Relaxed structures from a DFT study of gaseous SiCpH3; name: (cyclopentadienyl)silane

They can include metastable forms and fragments. An ion may have rearranged or come apart. Learned potentials proposed many of the starting structures.

The neutral form of SiCpH3 (5 C, 8 H and 1 Si atoms, singlet), relaxed in ωB97X-D3(BJ):
14
pbc="F F F"
Si 1.754 -0.539 0.213
C -0.392 1.012 0.779
C -0.069 -0.443 0.721
C -0.838 -0.933 -0.46
C -1.431 0.128 -1.069
C -1.154 1.336 -0.298
H -0.017 1.694 1.545
H -0.187 -1.012 1.657
H -0.859 -1.973 -0.79
H -2.013 0.095 -1.992
H -1.503 2.338 -0.56
H 2.154 -1.958 0.016
H 1.944 0.22 -1.046
H 2.612 0.035 1.285

The cation of SiCpH3 (5 C, 8 H and 1 Si atoms, charge +1, doublet), relaxed in ωB97X-D3(BJ):
14
pbc="F F F"
Si 1.856 -0.546 0.268
C -0.428 0.99 0.754
C -0.059 -0.431 0.7
C -0.817 -0.925 -0.457
C -1.421 0.164 -1.129
C -1.185 1.327 -0.394
H -0.141 1.682 1.552
H -0.121 -1.01 1.636
H -0.885 -1.975 -0.759
H -1.981 0.096 -2.064
H -1.526 2.332 -0.651
H 2.132 -1.988 0.116
H 2.026 0.214 -0.988
H 2.55 0.069 1.417

The anion of SiCpH3 (5 C, 8 H and 1 Si atoms, charge -1, doublet), relaxed in ωB97X-D3(BJ):
14
pbc="F F F"
Si 1.509 -1.387 0.03
C -0.141 0.927 0.973
C -0.7 -0.382 0.851
C -1.395 -0.431 -0.407
C -1.207 0.795 -1.054
C -0.431 1.636 -0.202
H 0.449 1.29 1.819
H -0.802 -1.109 1.66
H -1.934 -1.298 -0.8
H -1.566 1.054 -2.055
H -0.091 2.649 -0.44
H 2.397 -2.483 -0.586
H 1.562 -0.301 -0.994
H 2.35 -0.96 1.208
